Relaxed point defects in Y2Te4O11 (C2/c)

Each is one defect in a periodic cell, named by the atoms that it adds and removes. Nearby atoms may have rearranged, and its site needn't be the most stable one. Unless it was free, the lattice is the bulk crystal's, which may come from another functional.

One interstitial Y atom (O66Te24Y13, charge +3), loosely relaxed in r2SCAN:
103
Lattice="-6.2045 7.6932 -0.0051 -6.2045 -7.6932 -0.0051 -4.3643 0 15.5348" pbc="T T T"
Y -4.78 3.894 0.337
O -7.34 4.495 0.514
O -8.961 -3.122 0.623
Y -4.876 -1.325 0.629
Y -11.007 1.267 0.763
O -7.136 -5.931 0.87
O -2.737 -0.353 0.867
O -8.936 2.301 0.901
O -7.08 -0.285 1.001
O -6.039 2.231 1.308
O -6.276 -3.008 1.55
O -12.4 -0.484 1.667
O -9.551 -0.352 1.912
Te -8.277 3.74 1.947
O -3.639 -2.89 2.015
Te -1.987 0.831 2.096
O -3.509 2.071 2.053
O -5.204 4.638 2.497
Te -7.862 -0.63 2.719
O -5.048 -0.205 2.677
O -11.209 2.294 2.744
Te -5.261 1.63 2.918
Te -5.544 -3.667 3.144
Te -11.726 -1.388 3.208
O -7.413 1.036 3.465
O -7.227 -4.417 3.954
O -7.258 5.866 3.953
Te -8.965 -3.72 4.625
Te -2.875 -1.163 4.769
Te -9.272 1.721 4.843
O -9.406 -0.125 5.042
O -9.461 -5.416 5.154
O -9.464 4.808 5.281
O -10.905 -2.87 5.709
Te -12.556 1.069 5.791
Te -6.256 3.714 5.835
Te -6.217 -1.467 5.887
O -4.609 -0.401 5.878
O -10.922 2.208 5.853
O -8.247 -2.938 6.213
O -8.222 7.338 6.267
O -8.315 2.195 6.391
O -11.783 -0.236 6.878
O -5.584 -2.806 7.015
O -5.581 2.361 6.951
O -7.317 -5.692 7.08
Y -9.707 -1.273 7.129
O -7.311 -0.549 7.083
O -7.294 4.611 7.104
Y -3.517 1.325 7.228
Y -9.683 3.897 7.365
Y -7.104 -3.852 8.37
Y -13.258 -1.242 8.351
O -9.496 0.571 8.41
Y -7.095 1.315 8.353
O -9.47 -4.537 8.48
O -11.177 -2.309 8.541
O -9.471 5.773 8.49
O -5.022 0.279 8.629
O -11.212 2.813 8.677
O -8.518 -7.241 9.272
O -8.541 -2.145 9.285
O -8.509 2.996 9.28
Te -10.538 -3.62 9.715
Te -10.513 1.417 9.724
O -5.918 -2.161 9.778
Te -4.334 -1.05 9.756
O -12.09 0.347 9.762
O -5.901 2.942 9.773
O -13.454 -2.265 10.326
O -7.333 -4.796 10.403
O -7.439 0.287 10.376
Te -7.72 3.734 10.849
Te -7.726 -1.464 10.86
Te -13.963 1.163 10.851
O -9.532 4.48 11.499
O -9.515 -5.907 11.625
O -9.515 -0.862 11.938
Te -5.11 1.188 12.241
Te -11.177 3.756 12.261
Te -11.279 -1.435 12.523
O -5.485 -2.249 12.795
O -11.685 -4.813 12.86
Te -15.111 -0.94 13.249
O -13.527 -2.056 13.288
O -11.799 0.191 13.252
O -6.936 0.193 13.396
Te -8.481 1.279 13.45
Te -8.474 -3.804 13.592
O -13.067 2.92 13.561
O -4.423 0.402 13.851
O -10.363 3.091 13.86
O -10.941 -2.177 14.29
O -14.284 0.278 14.516
O -7.901 -2.356 14.644
O -7.739 2.551 14.62
O -9.622 5.804 14.72
Y -5.786 -1.33 14.822
O -9.509 0.463 14.781
O -9.482 -4.687 14.902
Y -11.85 -4.291 15.04
Y -11.687 1.663 14.965
Y -12.958 -1.308 15.314

One interstitial Y atom (O66Te24Y13, charge +2, atomic moments summing to 0.7 μB), loosely relaxed in r2SCAN:
103
Lattice="-6.2045 7.6932 -0.0051 -6.2045 -7.6932 -0.0051 -4.3643 0 15.5348" pbc="T T T"
Y -4.747 3.862 0.385
O -7.318 4.497 0.529
O -8.928 -3.151 0.65
Y -4.92 -1.295 0.609
O -2.754 -0.322 0.812
Y -10.99 1.243 0.764
O -7.133 -5.939 0.861
O -7.076 -0.244 0.915
O -8.944 2.315 0.905
O -6.068 2.237 1.345
O -6.187 -3.153 1.393
O -12.419 -0.495 1.643
O -9.584 -0.419 1.788
O -3.605 -2.863 2.031
O -3.544 2.11 2.033
Te -8.266 3.739 1.952
Te -2.048 0.863 2.066
O -5.212 4.645 2.515
O -4.927 -0.218 2.642
Te -7.957 -0.81 2.8
O -11.193 2.278 2.763
Te -5.315 1.565 2.943
Te -5.555 -3.669 3.076
Te -11.704 -1.358 3.18
O -7.355 0.858 3.539
O -7.256 -4.389 3.89
O -7.222 5.896 3.994
Te -8.987 -3.719 4.61
Te -2.847 -1.151 4.764
Te -9.278 1.71 4.87
O -9.441 -5.424 5.167
O -9.595 -0.062 5.224
O -9.458 4.822 5.273
O -10.927 -2.855 5.742
Te -12.529 1.101 5.817
O -10.935 2.298 5.844
Te -6.272 3.731 5.837
Te -6.228 -1.451 5.864
O -4.626 -0.382 5.858
O -8.259 -2.933 6.196
O -8.233 7.344 6.287
O -8.323 2.222 6.409
O -5.592 2.368 6.945
O -5.594 -2.782 7.006
O -11.803 -0.187 6.953
O -7.322 -5.659 7.081
O -7.323 -0.534 7.065
O -7.307 4.621 7.115
Y -9.723 -1.275 7.159
Y -3.523 1.33 7.223
Y -9.697 3.915 7.355
Y -7.108 -3.825 8.374
Y -13.28 -1.233 8.358
O -9.499 0.577 8.434
Y -7.104 1.321 8.35
O -9.479 -4.52 8.471
O -9.478 5.781 8.493
O -11.199 -2.299 8.576
O -5.029 0.285 8.628
O -11.218 2.82 8.672
O -8.518 -7.228 9.27
O -8.552 -2.136 9.296
O -8.519 3.006 9.286
Te -10.545 -3.626 9.725
Te -10.519 1.435 9.735
O -5.918 -2.164 9.76
Te -4.356 -1.054 9.756
O -12.097 0.362 9.781
O -5.905 2.943 9.765
O -13.48 -2.254 10.335
O -7.338 -4.791 10.403
O -7.438 0.297 10.375
Te -7.764 -1.442 10.882
Te -13.959 1.165 10.85
Te -7.736 3.741 10.86
O -9.529 4.458 11.523
O -9.514 -5.913 11.624
O -9.516 -0.861 11.872
Te -5.106 1.171 12.247
Te -11.18 3.726 12.307
Te -11.302 -1.437 12.505
O -5.475 -2.269 12.823
O -11.68 -4.831 12.864
Te -15.087 -0.95 13.247
O -11.762 0.219 13.189
O -13.473 -2.04 13.272
O -6.927 0.193 13.38
Te -8.456 1.31 13.439
Te -8.445 -3.808 13.58
O -13.027 2.924 13.564
O -4.41 0.365 13.844
O -10.339 3.07 13.891
O -10.912 -2.175 14.251
O -14.257 0.285 14.48
O -7.898 -2.364 14.65
O -7.707 2.562 14.616
O -9.564 5.785 14.729
O -9.453 -4.744 14.843
Y -5.773 -1.338 14.843
O -9.487 0.484 14.753
Y -11.667 1.607 15.006
Y -11.801 -4.278 15.051
Y -12.959 -1.312 15.354

One interstitial Te atom (O66Te25Y12, charge +6), loosely relaxed in r2SCAN:
103
Lattice="-6.2045 7.6932 -0.0051 -6.2045 -7.6932 -0.0051 -4.3643 0 15.5348" pbc="T T T"
Y -5.001 -6.015 0.37
Y -4.788 -1.195 0.515
Y -5.05 3.301 0.553
O -7.294 -5.542 0.679
O -9.044 2.443 0.673
O -7.075 -0.518 0.772
O -7.257 4.622 0.771
O -8.895 -2.475 0.931
Te -10.385 -1.248 0.873
O -2.704 -0.196 0.949
O -12.011 -0.35 1.125
O -6.334 -2.896 1.542
O -6.418 2.046 1.732
O -3.762 -2.88 1.922
Te -8.392 3.701 1.918
Te -2.064 1.228 1.997
O -3.676 2.209 2.06
Te -7.694 -1.36 2.285
O -9.459 -0.333 2.259
O -4.897 5.128 2.273
O -5.03 -5.343 2.528
O -5.244 -0.465 2.685
Te -5.416 -3.644 3.098
Te -5.642 1.26 3.28
Te -11.759 -1.487 3.805
O -7.189 -4.41 3.907
O -7.369 0.577 3.866
O -7.327 5.671 3.871
Te -8.9 -3.797 4.558
Te -9.218 1.443 4.638
Te -3.024 -1.075 4.779
O -9.615 -0.281 5.139
O -3.252 2.24 5.136
O -11.237 -2.702 5.211
O -9.617 4.867 5.18
O -4.738 -0.369 5.707
O -10.876 2.188 5.729
Te -6.585 3.533 5.708
Te -6.327 -1.556 5.797
Te -12.524 1.138 5.795
O -8.366 -2.969 6.188
O -8.278 2.163 6.175
O -2.132 -0.388 6.3
O -5.613 2.427 6.846
O -11.843 -0.237 6.876
O -5.636 -2.807 6.984
O -7.37 -0.583 6.993
O -7.418 4.578 6.975
O -7.328 -5.649 7.063
Y -9.72 -1.234 7.181
Y -3.493 1.361 7.212
Y -9.764 3.856 7.238
Y -7.1 1.233 8.248
Y -13.316 -1.272 8.322
Y -7.081 -3.86 8.418
O -11.212 -2.375 8.444
O -9.479 0.575 8.42
O -9.436 -4.527 8.49
O -5.014 0.252 8.501
O -9.491 5.696 8.468
O -11.226 2.771 8.575
O -8.464 2.978 9.147
O -8.54 -7.258 9.257
O -8.566 -2.13 9.314
Te -10.469 -3.56 9.689
O -5.944 -2.136 9.732
Te -4.352 -1.051 9.671
Te -10.553 1.431 9.707
O -5.861 2.938 9.682
O -12.077 0.283 9.751
O -7.278 0.37 10.302
O -7.232 -4.872 10.415
O -7.286 5.33 10.367
Te -7.488 3.517 10.67
Te -7.693 -1.342 10.829
Te -13.984 1.124 10.863
O -9.481 -5.786 11.629
O -9.448 -0.602 11.663
Te -11.159 -1.25 12.324
O -9.274 4.349 12.311
Te -4.951 1.165 12.404
Te -11.325 3.675 12.615
O -11.754 -4.827 12.822
O -11.735 0.401 12.93
O -11.58 5.455 13.05
Te -8.653 5.945 13.121
Te -8.468 -3.44 13.408
O -13.137 -2.312 13.426
O -13.158 3.042 13.43
Te -8.392 1.464 13.549
O -6.902 0.329 13.58
O -10.476 -1.976 13.949
O -10.441 -7.182 14.018
O -10.672 2.915 14.211
O -9.593 -4.326 14.612
O -7.751 -2.24 14.649
O -7.753 2.848 14.678
Y -11.928 -3.752 14.781
O -9.344 5.401 14.947
Y -5.695 -1.166 14.983
O -9.441 0.763 14.969
Y -11.999 1.162 14.981
O -14.112 -0.05 15.108

One interstitial Te atom (O66Te25Y12, charge +4), loosely relaxed in r2SCAN:
103
Lattice="-6.2045 7.6932 -0.0051 -6.2045 -7.6932 -0.0051 -4.3643 0 15.5348" pbc="T T T"
Y -4.83 3.166 0.119
Y -4.852 -1.263 0.407
Y -11.122 1.365 0.46
O -7.254 -5.715 0.628
O -7.223 -0.61 0.576
O -2.764 -0.28 0.725
O -8.999 2.328 0.746
O -7.235 4.624 0.73
O -8.893 -2.928 0.858
O -6.181 7.206 1.18
Te -11.208 -1.92 1.41
O -6.305 -2.93 1.501
O -6.355 2.111 1.492
O -9.853 -0.617 1.833
O -3.686 2.109 1.838
O -3.7 -2.949 1.918
Te -8.025 -1.613 1.9
Te -2.106 1.05 1.859
Te -8.302 3.627 1.891
O -5.063 -5.347 2.536
O -5.17 -0.363 2.52
Te -5.328 -3.601 3.035
Te -5.568 1.351 3.063
O -5.131 5.149 3.24
O -7.326 0.772 3.833
O -7.115 -4.347 4.212
O -7.29 5.838 4.526
Te -11.711 -1.201 4.614
Te -9.052 1.365 4.618
Te -8.853 -3.731 4.733
Te -2.943 -1.018 4.881
O -9.504 -5.375 5.245
O -9.416 -0.366 5.214
O -9.689 4.942 5.203
Te -12.601 1.441 5.742
O -11.128 -2.601 5.791
O -4.743 -0.264 5.779
O -10.905 2.268 5.777
Te -6.471 3.565 5.834
Te -6.28 -1.431 5.854
O -8.242 2.21 6.135
O -8.329 -2.949 6.381
O -2.217 -0.327 6.471
O -11.901 -0.243 6.603
O -5.618 -2.734 7.013
O -5.62 2.405 6.996
O -7.314 -0.497 7.096
O -7.439 4.512 7.097
O -7.329 -5.585 7.179
Y -9.767 3.878 7.221
Y -3.538 1.363 7.327
Y -9.627 -1.27 7.362
Y -13.335 -1.256 8.305
Y -7.094 -3.75 8.44
O -9.484 0.677 8.371
Y -7.073 1.299 8.447
O -9.475 -4.48 8.525
O -9.49 5.692 8.489
O -11.229 -2.295 8.585
O -11.212 2.871 8.623
O -5.008 0.255 8.665
O -8.524 -7.255 9.254
O -8.534 -2.054 9.332
O -8.541 2.973 9.308
O -12.097 0.382 9.579
Te -10.539 1.494 9.69
Te -10.578 -3.622 9.759
O -5.902 -2.163 9.802
Te -4.305 -1.101 9.765
O -5.899 2.935 9.751
O -7.25 -4.837 10.386
O -7.354 0.329 10.429
O -7.327 5.45 10.351
Te -13.874 1.115 10.805
Te -7.691 -1.416 10.92
Te -7.755 3.731 10.869
O -9.393 -5.874 11.622
O -9.502 4.381 11.654
O -9.426 -0.72 11.824
Te -4.9 1.171 12.274
Te -11.234 3.65 12.299
Te -11.182 -1.458 12.399
O -11.561 -4.81 12.772
O -5.541 -2.358 12.819
O -11.741 0.243 12.844
O -6.977 0.089 13.328
Te -8.446 1.229 13.251
Te -14.61 -1.153 13.423
Te -8.433 -3.719 13.467
O -13.067 -2.255 13.484
O -13.143 2.813 13.456
O -4.276 0.393 13.897
O -10.555 2.907 13.916
O -10.465 -2.138 14.022
O -7.631 2.608 14.321
O -9.457 5.539 14.647
O -9.532 -4.561 14.741
O -7.754 -2.429 14.66
Y -5.737 -1.29 14.744
O -14.043 0.142 14.671
Y -11.862 -3.915 14.774
O -9.467 0.682 14.768
Y -11.991 1.209 14.81

One interstitial Te atom (O66Te25Y12, charge +5, atomic moments summing to 0.9 μB), loosely relaxed in r2SCAN:
103
Lattice="-6.2045 7.6932 -0.0051 -6.2045 -7.6932 -0.0051 -4.3643 0 15.5348" pbc="T T T"
Y -4.994 -5.982 0.382
O -7.295 -5.513 0.642
Y -4.755 -1.185 0.591
Y -5.061 3.431 0.552
O -9.025 2.493 0.694
Te -10.439 -1.237 0.783
O -7.04 -0.57 0.816
O -7.227 4.669 0.759
O -2.67 -0.184 0.89
O -8.779 -2.605 0.953
O -12.061 -0.302 1.101
O -6.245 -2.911 1.596
O -6.405 2.047 1.65
Te -2.065 1.244 1.949
Te -8.331 3.731 1.931
O -3.695 -2.851 1.988
O -3.678 2.226 1.992
Te -7.747 -1.511 2.24
O -9.464 -0.43 2.249
O -11.214 2.346 2.539
O -5.025 4.905 2.566
O -5.1 -0.366 2.708
Te -5.362 -3.659 3.163
Te -5.601 1.335 3.239
Te -11.709 -1.547 3.882
O -7.304 0.637 3.919
O -7.16 -4.389 3.951
O -7.318 5.688 4.05
Te -8.877 -3.799 4.613
Te -9.118 1.404 4.625
Te -2.943 -1.072 4.792
O -9.435 -5.473 5.137
O -9.537 -0.308 5.154
O -9.61 4.887 5.192
O -11.208 -2.681 5.397
O -4.707 -0.34 5.745
O -10.858 2.193 5.735
Te -6.531 3.56 5.745
Te -6.271 -1.506 5.8
Te -12.488 1.153 5.804
O -8.254 2.159 6.186
O -8.356 -3.001 6.254
O -2.117 -0.401 6.353
O -11.822 -0.227 6.894
O -5.585 2.426 6.88
O -5.616 -2.795 6.974
O -7.345 -0.582 7.012
O -7.413 4.557 7.025
O -7.315 -5.652 7.073
Y -9.715 -1.251 7.195
Y -3.482 1.343 7.224
Y -9.757 3.844 7.218
Y -7.095 1.243 8.242
Y -13.312 -1.267 8.329
Y -7.088 -3.84 8.381
O -9.482 0.578 8.416
O -9.448 -4.534 8.503
O -11.222 -2.367 8.479
O -5.01 0.259 8.529
O -9.497 5.687 8.471
O -11.229 2.783 8.575
O -8.481 2.968 9.151
O -8.536 -7.263 9.27
O -8.58 -2.126 9.294
Te -10.484 -3.575 9.704
O -5.967 -2.133 9.715
Te -4.363 -1.071 9.674
Te -10.55 1.442 9.7
O -5.876 2.941 9.683
O -12.079 0.297 9.762
O -7.301 0.372 10.294
O -7.247 -4.839 10.4
O -7.319 5.322 10.388
Te -7.523 3.502 10.684
Te -7.714 -1.344 10.811
Te -13.996 1.159 10.863
O -9.511 -5.764 11.574
O -9.481 -0.613 11.635
O -9.341 4.303 12.121
Te -11.208 -1.219 12.301
Te -4.976 1.174 12.357
Te -11.421 3.587 12.613
O -11.769 -4.813 12.768
Te -8.719 5.905 12.922
O -5.503 -2.309 12.959
O -11.724 0.43 12.968
Te -8.505 -3.407 13.409
O -13.217 -2.313 13.4
O -13.226 3.017 13.432
O -6.914 0.351 13.536
Te -8.439 1.452 13.542
O -10.517 -2.004 13.895
O -10.448 -7.16 13.961
O -10.707 2.912 14.226
O -9.622 -4.314 14.599
O -7.807 2.861 14.647
O -9.514 5.474 14.641
Y -11.958 -3.757 14.725
O -7.771 -2.237 14.665
Y -5.675 -1.167 14.906
O -9.448 0.7 14.945
O -14.097 0.039 15.137
Y -11.972 1.137 15.065

One interstitial Te atom (O66Te25Y12, charge +3, atomic moments summing to 0.7 μB), loosely relaxed in r2SCAN:
103
Lattice="-6.2045 7.6932 -0.0051 -6.2045 -7.6932 -0.0051 -4.3643 0 15.5348" pbc="T T T"
Y -4.906 3.201 0.11
Y -4.83 -1.247 0.427
Y -11.131 1.389 0.461
O -7.25 -5.694 0.605
O -7.206 -0.574 0.598
O -2.741 -0.265 0.722
O -7.214 4.571 0.66
O -9.007 2.325 0.751
O -8.854 -2.875 0.88
O -6.153 7.213 1.129
Te -11.167 -1.898 1.414
O -6.271 -2.886 1.48
O -6.368 2.104 1.497
Te -2.118 1.097 1.847
O -3.684 2.158 1.783
O -3.678 -2.935 1.9
Te -7.985 -1.58 1.936
O -9.834 -0.603 1.934
Te -8.297 3.641 1.878
O -5.086 -5.342 2.527
O -5.146 -0.339 2.534
Te -5.374 -3.603 3.038
Te -5.582 1.367 3.084
O -5.328 5.138 3.144
O -7.233 -4.197 3.899
O -7.29 0.794 3.871
Te -11.699 -1.119 4.586
Te -8.933 -3.715 4.674
Te -9.039 1.437 4.702
O -7.247 5.772 4.67
Te -2.884 -1.063 4.893
O -9.377 -5.42 5.213
O -9.659 4.911 5.232
O -9.358 -0.294 5.264
Te -6.255 -1.45 5.844
O -4.714 -0.294 5.784
Te -12.615 1.455 5.784
O -10.854 2.217 5.791
O -11.117 -2.737 5.867
Te -6.408 3.625 5.865
O -8.29 -2.984 6.304
O -8.235 2.197 6.25
O -2.208 -0.337 6.491
O -11.897 -0.247 6.584
O -5.609 -2.785 6.987
O -5.589 2.369 6.986
O -7.29 -0.555 7.116
O -7.41 4.502 7.171
O -7.322 -5.709 7.337
Y -9.623 -1.308 7.321
Y -3.529 1.362 7.317
Y -9.733 3.866 7.251
Y -13.335 -1.243 8.315
Y -7.091 -3.777 8.422
O -9.508 0.625 8.379
Y -7.075 1.302 8.386
O -9.488 -4.459 8.5
O -9.497 5.695 8.505
O -11.225 -2.257 8.622
O -11.201 2.861 8.645
O -5.004 0.26 8.667
O -8.56 -7.276 9.308
O -8.535 -2.077 9.313
O -8.546 2.946 9.305
O -12.116 0.381 9.608
Te -10.537 1.465 9.698
O -5.912 2.95 9.74
Te -10.579 -3.614 9.756
O -5.915 -2.159 9.788
Te -4.31 -1.091 9.772
O -7.285 -4.82 10.385
O -7.358 0.329 10.392
O -7.339 5.439 10.353
Te -13.891 1.132 10.831
Te -7.689 -1.414 10.885
Te -7.751 3.712 10.854
O -9.409 -5.857 11.64
O -9.521 4.359 11.624
O -9.44 -0.718 11.801
Te -4.919 1.17 12.278
Te -11.25 3.645 12.27
Te -11.178 -1.457 12.389
O -11.593 -4.817 12.786
O -5.568 -2.369 12.802
O -11.766 0.232 12.849
O -6.955 0.129 13.342
Te -8.439 1.256 13.265
Te -14.616 -1.166 13.414
Te -8.441 -3.702 13.462
O -13.075 -2.269 13.477
O -13.172 2.805 13.456
O -4.271 0.386 13.883
O -10.574 2.872 13.874
O -10.467 -2.125 14.018
O -7.663 2.647 14.336
O -7.754 -2.409 14.647
O -9.493 5.488 14.554
O -9.542 -4.545 14.73
Y -5.717 -1.299 14.744
O -14.063 0.093 14.715
Y -11.877 -3.886 14.783
O -9.467 0.684 14.764
Y -12.014 1.201 14.814

O in place of one Y atom (O67Te24Y11, charge +1, atomic moments summing to 1.7 μB), loosely relaxed in r2SCAN:
102
Lattice="-6.2045 7.6932 -0.0051 -6.2045 -7.6932 -0.0051 -4.3643 0 15.5348" pbc="T T T"
Y -4.865 3.796 0.524
Y -4.856 -1.27 0.561
O -8.945 -2.833 0.739
O -7.418 -5.594 0.758
O -7.277 -0.569 0.758
O -2.812 -0.227 0.814
O -7.313 4.641 0.784
O -10.525 2.041 1.238
O -6.357 7.314 1.341
O -9.251 2.119 1.368
O -6.234 -2.986 1.516
O -6.375 2.125 1.459
Te -8.278 -1.587 1.955
O -9.853 -0.483 2.033
Te -2.123 1.086 1.966
O -3.772 2.161 1.994
O -3.643 -2.817 2.117
Te -8.074 4.316 2.447
O -5.089 4.874 2.511
O -5.092 -0.301 2.622
O -11.195 2.177 2.562
Te -11.621 -1.003 2.802
Te -5.536 1.45 3.019
Te -5.57 -3.666 3.129
O -7.521 5.866 3.46
O -7.234 -4.374 3.794
O -7.264 0.682 3.925
Te -8.948 1.354 4.638
Te -9.121 -3.719 4.715
Te -3.076 -1.009 4.791
O -9.448 -5.458 5.212
O -9.476 -0.33 5.183
O -9.55 4.895 5.166
O -10.834 -3.015 5.783
Te -6.346 -1.528 5.826
O -4.721 -0.402 5.834
Te -12.456 1.119 5.806
O -10.922 2.232 5.756
Te -6.248 3.594 5.811
O -8.254 -2.968 6.241
O -8.238 2.132 6.243
O -8.308 7.265 6.299
O -5.624 -2.835 6.942
O -11.794 -0.247 6.921
O -5.569 2.28 6.945
O -7.297 4.535 7.025
O -7.311 -5.697 7.084
O -7.33 -0.581 7.083
Y -9.723 -1.281 7.227
Y -9.726 3.782 7.167
Y -3.472 1.285 7.299
Y -13.286 -1.316 8.304
Y -7.076 -3.874 8.394
Y -7.074 1.274 8.377
O -9.484 5.637 8.421
O -9.439 -4.562 8.501
O -9.477 0.559 8.472
O -11.215 -2.378 8.567
O -4.993 0.183 8.615
O -11.204 2.761 8.582
O -14.683 0.378 9.201
O -8.528 -2.156 9.271
O -8.518 2.968 9.256
Te -10.553 -3.692 9.741
O -5.894 -2.275 9.732
Te -4.336 -1.202 9.712
Te -10.544 1.437 9.735
O -5.856 2.853 9.733
O -12.09 0.302 9.753
O -7.347 5.414 10.326
O -7.235 -4.917 10.397
O -7.336 0.274 10.365
Te -13.964 1.063 10.814
Te -7.799 -1.436 10.873
Te -7.83 3.723 10.87
O -9.522 -5.902 11.433
O -9.511 -0.764 11.629
O -9.558 4.332 11.588
Te -5.03 1.13 12.208
Te -11.273 -1.352 12.438
Te -11.258 3.652 12.51
O -11.6 -4.885 12.854
O -11.633 0.385 12.965
O -11.687 5.379 12.951
O -13.203 -2.114 13.453
O -6.804 0.365 13.541
Te -8.403 -3.659 13.608
Te -8.401 1.42 13.558
Te -14.695 -0.937 13.745
O -4.144 0.244 13.681
O -13.042 2.936 13.764
O -10.537 -2.087 14.011
O -10.431 2.991 14.091
O -7.74 2.802 14.631
O -7.766 -2.254 14.688
O -9.518 -4.455 14.818
O -13.916 0.312 14.808
O -9.466 0.573 14.848
Y -11.789 -3.959 14.901
O -9.53 5.703 14.861
Y -5.65 -1.207 14.954
Y -11.88 1.293 15.019

O in place of one Y atom (O67Te24Y11, charge +3), loosely relaxed in r2SCAN:
102
Lattice="-6.2045 7.6932 -0.0051 -6.2045 -7.6932 -0.0051 -4.3643 0 15.5348" pbc="T T T"
Y -4.853 3.874 0.513
O -8.927 -2.76 0.66
Y -4.839 -1.221 0.655
O -7.409 -5.579 0.836
O -7.265 -0.482 0.809
O -7.322 4.643 0.818
O -2.813 -0.196 0.871
O -10.451 2.102 1.266
O -9.139 2.191 1.447
O -6.414 7.327 1.419
O -6.229 -2.98 1.543
O -6.351 2.201 1.525
Te -8.3 -1.546 1.93
O -9.88 -0.441 2.03
Te -2.098 1.084 2.037
O -3.755 2.177 2.057
O -3.651 -2.79 2.15
Te -8.113 4.262 2.448
O -11.113 2.167 2.541
O -5.055 4.897 2.52
O -5.093 -0.265 2.692
Te -11.596 -0.993 2.826
Te -5.588 -3.683 3.149
Te -5.501 1.497 3.064
O -7.54 5.777 3.53
O -7.225 -4.442 3.768
O -7.256 0.777 3.946
Te -8.97 1.366 4.642
Te -9.138 -3.736 4.681
Te -3.043 -1.069 4.736
O -9.464 -0.344 5.121
O -9.598 4.858 5.144
O -3.254 2.213 5.171
O -10.843 -3.038 5.738
Te -12.463 1.045 5.739
O -10.927 2.192 5.689
Te -6.312 -1.511 5.807
O -4.696 -0.415 5.83
Te -6.268 3.586 5.787
O -8.252 -3.004 6.197
O -8.284 2.142 6.244
O -8.281 7.217 6.242
O -11.771 -0.299 6.845
O -5.599 2.253 6.902
O -7.318 -5.791 7.03
O -5.635 -2.824 6.951
O -7.325 -0.555 7.03
O -7.307 4.519 7.015
Y -9.706 -1.31 7.18
Y -3.501 1.251 7.218
Y -9.741 3.799 7.162
Y -7.112 -3.971 8.262
Y -13.25 -1.325 8.269
O -9.478 -4.606 8.411
O -9.496 0.548 8.418
Y -7.103 1.29 8.352
O -9.513 5.654 8.416
O -11.189 -2.388 8.527
O -5.001 0.207 8.635
O -11.209 2.787 8.569
O -8.446 -2.21 9.13
O -8.556 -7.376 9.242
O -8.547 2.945 9.274
O -12.173 0.38 9.618
Te -10.541 -3.715 9.694
Te -4.202 -1.081 9.726
Te -10.562 1.423 9.678
O -5.899 2.873 9.702
O -5.903 -2.196 9.81
O -7.313 -4.878 10.325
O -7.392 0.215 10.344
O -7.341 5.41 10.269
Te -7.565 -1.585 10.674
Te -13.92 1.082 10.791
Te -7.774 3.725 10.845
O -10.196 -1.393 11.431
O -9.503 -5.994 11.517
O -9.513 4.342 11.631
Te -5.041 1.153 12.257
Te -11.186 3.698 12.515
O -11.567 -4.855 12.877
O -5.491 -2.274 12.946
Te -11.296 -1.266 12.869
O -11.626 0.519 13.048
O -12.827 -2.259 13.081
O -6.806 0.403 13.595
Te -8.4 1.454 13.607
Te -8.364 -3.648 13.666
Te -14.907 -0.776 13.682
O -4.191 0.328 13.811
O -13.035 2.95 13.786
O -10.418 3.04 14.124
O -10.424 -2.067 14.287
O -7.727 2.848 14.647
O -9.498 -4.516 14.826
O -7.742 -2.275 14.789
O -13.879 0.251 14.772
O -9.463 0.594 14.884
O -9.552 5.777 14.891
Y -11.765 -3.999 14.952
Y -5.679 -1.198 15
Y -11.959 1.426 15.148

O in place of one Y atom (O67Te24Y11, charge -1), loosely relaxed in r2SCAN:
102
Lattice="-6.2045 7.6932 -0.0051 -6.2045 -7.6932 -0.0051 -4.3643 0 15.5348" pbc="T T T"
Y -4.885 -1.265 0.528
Y -4.878 3.825 0.508
O -7.32 4.527 0.644
O -7.42 -5.617 0.747
O -7.285 -0.591 0.737
O -8.951 -2.896 0.815
O -2.851 -0.211 0.769
O -10.465 2.355 1.287
O -9.025 2.244 1.434
O -6.183 -2.996 1.518
O -6.433 2.174 1.549
O -6.534 7.187 1.51
Te -2.157 1.074 1.947
Te -8.318 -1.558 1.959
O -9.902 -0.518 2.035
O -3.812 2.153 1.962
O -3.553 -2.816 2.128
Te -8.112 3.95 2.205
O -5.192 4.841 2.534
O -5.109 -0.288 2.584
O -11.101 2.275 2.629
Te -11.681 -1.057 2.934
Te -5.509 1.445 3.066
Te -5.505 -3.587 3.153
O -7.178 -4.34 3.857
O -7.24 0.711 3.977
O -7.273 5.871 3.983
Te -9.017 -3.713 4.704
Te -2.757 -1.151 4.702
Te -8.941 1.381 4.678
O -9.403 -5.449 5.158
O -9.472 -0.311 5.185
O -9.495 4.837 5.184
O -10.833 -2.963 5.757
Te -6.221 -1.423 5.822
O -4.692 -0.315 5.836
Te -12.441 1.113 5.804
O -10.91 2.238 5.752
Te -6.229 3.664 5.784
O -8.252 -2.992 6.272
O -8.253 2.13 6.29
O -8.255 7.261 6.312
O -5.581 -2.797 6.935
O -11.77 -0.238 6.926
O -5.557 2.324 6.912
O -7.282 4.557 7.038
O -7.3 -5.689 7.063
O -7.316 -0.568 7.076
Y -9.693 -1.296 7.214
Y -3.487 1.248 7.223
Y -9.714 3.808 7.187
Y -7.068 -3.837 8.349
Y -13.277 -1.293 8.317
Y -7.069 1.298 8.332
O -9.463 5.668 8.431
O -9.46 -4.572 8.459
O -9.481 0.558 8.45
O -11.206 -2.359 8.572
O -4.993 0.207 8.616
O -11.208 2.763 8.579
O -8.49 -7.288 9.198
O -8.523 -2.149 9.241
O -8.521 2.982 9.231
Te -10.546 -3.702 9.717
O -5.871 -2.274 9.712
Te -4.339 -1.18 9.713
O -12.096 0.313 9.728
Te -10.55 1.421 9.721
O -5.88 2.884 9.706
O -7.365 0.307 10.323
O -7.356 5.413 10.349
O -7.292 -4.864 10.361
Te -14.004 1.116 10.81
Te -7.852 -1.389 10.86
Te -7.831 3.704 10.853
O -9.56 -5.912 11.459
O -9.557 -0.77 11.559
O -9.567 4.292 11.584
Te -5.085 1.111 12.268
Te -11.355 -1.431 12.489
Te -11.293 3.636 12.495
O -11.705 -4.875 12.833
O -11.711 5.364 12.948
O -11.67 0.327 12.967
O -6.952 0.318 13.5
Te -8.5 1.427 13.549
Te -8.434 -3.65 13.565
O -13.06 -2.181 13.554
Te -14.662 -1.001 13.641
O -13.078 2.918 13.695
O -4.294 0.303 13.765
O -10.46 -2.104 14.013
O -10.472 2.967 14.072
O -7.781 2.784 14.628
O -9.566 -4.524 14.696
O -7.774 -2.31 14.725
O -13.914 0.241 14.756
Y -11.811 -3.954 14.886
Y -5.647 -1.196 14.931
O -9.547 0.595 14.866
O -9.499 5.703 14.858
Y -11.988 1.259 15.017
